Relaxed structures: amorphous Fe68P18B14

A learned potential made each cell by melting and quenching, and DFT then relaxed it at 0 K.

A cell of the glass, with its volume free (14 B, 68 Fe and 18 P atoms), relaxed in r2SCAN:
100
Lattice="10.2721 0 0 0 10.2721 0 0 0 10.2721" pbc="T T T"
Fe 3.729 0.256 0.076
P 9.51 1.092 0.057
Fe 1.557 5.762 0.517
Fe 5.941 6.008 0.462
Fe 8.363 6.551 0.532
Fe 0.606 3.073 0.688
P 4.199 2.283 0.87
Fe 5.254 8.766 0.95
B 2.003 10.174 0.907
Fe 8.247 2.551 1.014
P 0.092 7.615 0.953
B 7.165 8.099 0.977
Fe 3.43 4.381 1.156
Fe 5.963 3.621 1.324
Fe 7.697 10.259 1.387
Fe 0.194 9.845 1.534
P 7.872 4.708 1.639
Fe 2.333 1.59 1.932
Fe 3.893 6.823 1.99
B 5.071 5.128 2.252
Fe 4.834 0.441 2.415
Fe 9.913 5.881 2.375
Fe 8.61 8.16 2.403
P 6.66 1.827 2.459
Fe 2.596 9.161 2.512
P 9.624 3.187 2.68
Fe 1.465 3.976 2.732
Fe 6.504 6.847 2.79
P 2.055 6.065 2.903
B 9.149 9.996 3.112
Fe 4.186 3.07 3.204
P 4.73 8.526 3.216
Fe 0.468 8.115 3.484
Fe 6.953 9.608 3.631
Fe 6.351 4.058 3.739
Fe 0.734 0.567 3.823
Fe 8.488 1.561 3.822
Fe 8.614 4.737 4.013
P 2.16 2.337 4.149
Fe 4.539 5.691 4.1
Fe 3.2 0.298 4.383
Fe 2.847 7.559 4.364
Fe 5.919 1.762 4.599
Fe 0.536 5.873 4.649
B 6.567 6.003 4.73
Fe 8.607 7.055 4.723
Fe 0.134 3.248 4.859
Fe 2.659 4.469 4.912
B 1.677 9.16 4.882
Fe 9.435 9.465 5.121
Fe 5.436 7.747 5.167
P 7.362 8.736 5.723
Fe 3.749 2.315 5.762
Fe 7.772 2.963 5.815
B 7.42 4.971 5.757
P 4.842 0.315 5.93
P 9.828 1.371 5.863
Fe 5.279 4.24 6.1
P 3.664 6.403 6.177
Fe 0.755 7.731 6.213
Fe 7.652 0.628 6.343
Fe 3.388 8.781 6.391
P 1.005 4.619 6.477
Fe 1.417 0.007 6.612
Fe 9.264 5.588 6.77
Fe 6.839 6.67 6.831
Fe 1.739 2.337 7.233
Fe 5.824 1.991 7.3
Fe 9.595 3.192 7.331
B 5.004 7.547 7.272
Fe 5.919 9.321 7.276
Fe 3.131 4.529 7.383
Fe 8.777 8.175 7.399
B 3.844 2.71 7.742
Fe 7.088 4.347 7.849
Fe 9.627 0.606 8.027
Fe 3.761 0.667 7.95
Fe 2.307 6.881 8.167
P 0.535 8.909 8.239
B 2.475 9.35 8.303
Fe 4.951 5.893 8.443
Fe 7.861 2.203 8.654
Fe 1.035 4.595 8.705
P 8.056 6.255 8.672
P 7.349 10.249 8.735
Fe 4.165 8.471 8.837
Fe 10.269 6.815 8.924
B 0.433 2.548 8.956
Fe 5.067 3.583 9.18
Fe 6.613 7.935 9.219
B 5.384 9.973 9.224
Fe 1.355 0.649 9.417
B 3.065 5.003 9.36
Fe 2.619 2.843 9.507
Fe 9.091 4.354 9.572
B 7.04 3.538 9.92
Fe 8.856 8.935 9.925
P 3.695 6.806 10.145
Fe 6.119 1.362 10.247
Fe 1.95 8.423 10.163

A cell of the glass, with its volume free (14 B, 68 Fe and 18 P atoms), relaxed in r2SCAN:
100
Lattice="10.3258 0 0 0 10.3258 0 0 0 10.3258" pbc="T T T"
Fe 4.748 0.682 0.11
P 5.229 5.734 0.139
B 7.032 8.221 0.202
Fe 2.469 2.023 0.299
B 9.004 5.228 0.281
P 10.232 2.091 0.652
Fe 0.505 4.257 0.715
Fe 4.618 8.551 0.711
Fe 6.95 10.242 0.708
B 4.816 2.64 0.793
Fe 0.095 6.685 0.822
P 2.779 6.687 0.763
Fe 3.403 4.37 1.135
Fe 8.297 3.453 1.201
Fe 7.362 6.377 1.202
Fe 8.865 8.764 1.296
Fe 1.629 8.463 1.467
Fe 5.864 4.159 1.843
Fe 2.925 0.099 2.048
Fe 6.371 1.784 2.068
B 5.189 10.203 2.117
Fe 4.573 6.434 2.211
Fe 8.765 1.161 2.274
Fe 6.478 8.34 2.276
Fe 1.664 5.592 2.423
Fe 3.991 2.125 2.509
Fe 9.112 5.458 2.537
P 0.338 10.025 2.472
Fe 0.01 3.358 2.944
P 2.277 3.409 2.89
B 6.835 10.256 2.939
B 8.155 7.389 3.016
Fe 0.019 7.668 3.208
Fe 4.074 8.692 3.227
Fe 7.735 3.631 3.594
Fe 6.668 5.974 3.559
Fe 8.656 9.421 3.737
Fe 1.524 1.442 3.811
Fe 4.069 4.608 3.885
P 5.618 2.794 3.964
Fe 1.781 9.234 4.091
Fe 4.864 0.469 4.192
P 0.306 5.638 4.194
Fe 2.363 6.919 4.297
P 4.761 6.848 4.414
Fe 7.358 1.184 4.464
P 9.406 2.001 4.537
Fe 6.518 8.732 4.648
Fe 1.904 4.209 5.061
B 7.691 5.22 5.148
Fe 8.664 6.98 5.082
Fe 3.492 2.416 5.18
Fe 9.399 4.141 5.279
P 10.162 8.655 5.354
P 2.27 0.376 5.729
Fe 4.144 8.599 5.761
Fe 6.503 3.816 5.861
Fe 0.73 2.16 6.139
B 4.197 4.161 6.11
Fe 6.322 6.685 6.123
P 6.25 0.565 6.191
Fe 3.512 6.102 6.257
Fe 8.332 9.67 6.348
Fe 0.636 5.937 6.351
Fe 1.811 8.42 6.415
Fe 4.144 0.456 6.889
Fe 8.048 2.179 7.021
P 10.271 3.995 7.269
Fe 8.187 5.37 7.252
Fe 6.159 8.88 7.25
Fe 5.135 2.596 7.375
Fe 2.522 4.08 7.381
B 7.83 7.587 7.373
B 4.784 7.227 7.484
Fe 9.941 7.81 7.477
Fe 5.348 5.075 7.643
P 9.74 0.562 7.725
B 1.851 6.625 7.684
B 3.173 7.658 7.653
Fe 1.676 0.108 8.004
B 6.935 3.663 8.018
P 3.1 2.023 8.274
Fe 6.407 0.656 8.446
Fe 4.157 9.097 8.609
Fe 0.786 2.323 8.747
Fe 0.364 5.634 8.911
Fe 6.251 7.103 8.884
Fe 8.132 9.198 8.856
Fe 3.516 6.101 8.997
Fe 8.985 3.609 9.152
Fe 1.866 8.029 9.264
Fe 4.508 3.646 9.437
Fe 8.532 6.84 9.411
B 6.033 9.187 9.441
Fe 8.653 1.133 9.635
P 2.204 4.218 9.57
Fe 7.065 4.819 9.671
P 10.106 8.485 9.727
Fe 6.614 2.462 9.905
P 2.672 9.968 10.155

A cell of the glass, with its volume free (14 B, 68 Fe and 18 P atoms), relaxed in r2SCAN:
100
Lattice="10.2601 0 0 0 10.2601 0 0 0 10.2601" pbc="T T T"
Fe 2.594 2.968 0.033
Fe 7.711 5.162 0.091
Fe 3.6 7.109 0.061
B 1.356 6.933 0.268
B 0.546 3.673 0.555
Fe 6.656 1.139 0.68
P 8.239 7.335 0.715
Fe 8.846 2.906 0.803
Fe 4.803 9.617 0.867
Fe 9.973 5.509 1.018
Fe 4.1 4.726 1.083
B 1.083 10.016 1.123
Fe 6.013 7.282 1.154
Fe 8.941 0.399 1.498
Fe 0.929 1.833 1.492
Fe 10.164 8.115 1.474
Fe 4.81 2.345 1.624
P 6.752 3.527 1.568
Fe 2.284 8.369 1.813
Fe 1.934 5.899 2.015
Fe 3.026 0.64 2.216
P 2.799 3.027 2.297
P 4.162 6.672 2.407
B 5.399 0.58 2.514
Fe 7.138 9.309 2.5
Fe 6.045 5.252 2.814
Fe 0.702 3.872 2.878
Fe 8.491 4.335 2.911
B 10.226 5.803 2.977
Fe 8.363 6.839 2.969
Fe 7.181 1.873 3.069
P 9.611 2.01 3.121
Fe 4.372 9.02 3.085
Fe 0.347 10.037 3.064
B 9.028 8.72 3.691
Fe 3.388 4.636 3.775
Fe 0.582 7.573 3.841
Fe 5.935 7.458 3.863
P 2.193 9.232 3.939
Fe 4.896 2.195 4.022
B 1.411 5.599 4.134
Fe 2.961 7.088 4.231
Fe 8.555 0.441 4.394
Fe 5.956 0.059 4.477
P 5.737 4.092 4.709
Fe 3.436 0.381 4.897
P 2.902 2.449 4.931
Fe 9.694 5.314 4.89
B 9.098 7.303 4.899
Fe 7.386 5.635 5.023
Fe 0.949 1.026 5.124
Fe 9.233 3.002 5.238
Fe 7.518 8.539 5.262
Fe 4.896 5.975 5.439
Fe 1.467 3.927 5.467
Fe 9.915 9.148 5.709
Fe 4.655 8.66 5.758
Fe 6.925 2.576 5.941
Fe 2.004 8.846 6.144
Fe 0.939 6.603 6.165
P 7.192 0.274 6.328
Fe 4.073 3.739 6.272
P 3.253 7.017 6.429
B 8.406 4.569 6.574
P 6.45 7.097 6.557
Fe 4.892 0.932 6.7
B 2.942 0.193 6.787
P 0.566 2.486 6.946
Fe 8.763 6.797 6.893
Fe 9.101 1.126 6.972
P 2.299 4.857 7.332
Fe 0.033 4.62 7.482
Fe 6.537 4.978 7.542
P 0.349 8.299 7.729
Fe 6.116 9.045 7.669
Fe 1.028 0.259 7.758
Fe 2.825 2.057 7.774
P 5.368 2.856 7.818
Fe 8.54 9.215 7.915
Fe 4.748 6.981 8.027
Fe 8.208 3.21 8.348
B 8.517 5.304 8.331
Fe 6.783 1.134 8.368
Fe 2.142 6.941 8.373
Fe 3.603 9.396 8.531
Fe 3.907 4.412 8.795
Fe 7.206 7.092 8.871
Fe 0.323 2.409 9.143
Fe 9.852 6.748 9.247
B 5.55 10.111 9.316
P 8.732 0.993 9.437
B 9.663 4.398 9.508
B 5.365 8.345 9.525
Fe 4.345 1.465 9.561
Fe 1.549 5.019 9.615
P 5.533 5.686 9.702
Fe 1.372 8.814 9.717
P 1.969 0.764 9.832
Fe 6.131 3.39 9.756
Fe 7.356 9.264 10.079

A cell of the glass, with its volume free (14 B, 68 Fe and 18 P atoms), relaxed in r2SCAN:
100
Lattice="10.2925 0 0 0 10.2925 0 0 0 10.2925" pbc="T T T"
Fe 6.221 5.186 0.112
B 2.842 10.235 0.236
Fe 0.651 10.162 0.266
Fe 8.64 1.625 0.422
P 0.71 2.053 0.626
Fe 3.698 1.893 0.825
P 7.935 3.806 0.824
Fe 5.117 7.493 0.849
Fe 10.081 7.846 0.777
Fe 8.885 5.859 0.87
B 3.2 6.659 0.91
P 8.739 9.634 1.067
Fe 4.68 9.876 1.213
Fe 2.338 8.5 1.331
Fe 3.889 4.663 1.592
Fe 1.406 5.807 1.684
Fe 7.322 7.741 2.018
Fe 1.775 3.339 2.051
P 5.43 1.722 2.229
P 5.696 5.816 2.198
Fe 2.286 0.488 2.376
Fe 9.94 0.967 2.441
Fe 7.497 2.4 2.468
Fe 7.021 10.271 2.514
Fe 9.549 3.614 2.578
Fe 7.674 5.174 2.845
Fe 3.669 6.864 2.946
P 0.937 7.953 2.897
B 3.541 9.012 2.872
B 5.338 8.587 2.963
Fe 9.751 6.374 3.175
Fe 9.231 9.012 3.164
Fe 3.667 2.344 3.429
Fe 4.684 0.157 3.736
Fe 5.422 4.256 3.808
Fe 2.941 4.51 3.898
P 0.792 4.724 3.85
Fe 1.027 2.309 4.097
Fe 5.945 6.879 4.121
P 8.094 7.159 4.337
P 7.652 3.55 4.393
Fe 8.725 1.474 4.465
Fe 1.81 6.658 4.558
P 0.21 0.065 4.682
Fe 6.092 1.911 4.711
Fe 6.724 9.119 4.665
Fe 3.873 8.419 4.839
Fe 2.489 0.329 5.034
B 4.152 1.541 5.321
B 2.673 2.481 5.294
Fe 9.639 3.893 5.286
Fe 9.782 8.226 5.391
Fe 4.199 5.956 5.465
Fe 4.404 3.546 5.839
P 1.706 8.492 5.813
P 7.119 0.56 6.112
Fe 1.736 4.184 6.107
Fe 6.627 4.387 6.23
P 5.476 7.842 6.293
Fe 4.904 10.244 6.333
Fe 0.157 6.16 6.42
Fe 0.86 1.721 6.504
Fe 7.477 6.93 6.557
Fe 9.19 0.028 6.715
Fe 8.222 2.474 6.7
Fe 2.914 7.14 7.241
Fe 3.335 1.92 7.252
P 3.468 4.951 7.39
Fe 2.72 9.681 7.41
P 9.879 4.022 7.543
P 9.087 8.044 7.549
Fe 5.965 1.777 7.765
Fe 6.806 9.324 7.835
B 4.601 8.819 7.882
B 1.297 3.152 8.151
P 7.051 5.492 8.246
P 0.704 10.185 8.188
Fe 5.264 4.003 8.303
Fe 5.355 6.921 8.364
Fe 1.457 5.31 8.476
Fe 9.856 1.824 8.639
Fe 9.202 6.034 8.65
Fe 0.846 7.901 8.736
B 7.767 1.252 8.769
Fe 7.906 3.469 8.853
Fe 4.432 0.27 9.076
Fe 2.11 1.369 9.141
B 4.245 2.341 9.141
Fe 8.953 9.704 9.094
Fe 3.747 5.63 9.549
Fe 3.381 8.296 9.512
B 5.474 8.717 9.478
Fe 7.45 7.63 9.665
Fe 2.441 3.574 9.935
Fe 10.163 4.009 10.09
B 0.383 6.102 10.071
B 1.927 6.835 10.094
B 4.569 3.744 10.195
Fe 6.796 10.101 10.232
Fe 6.138 2.214 10.277
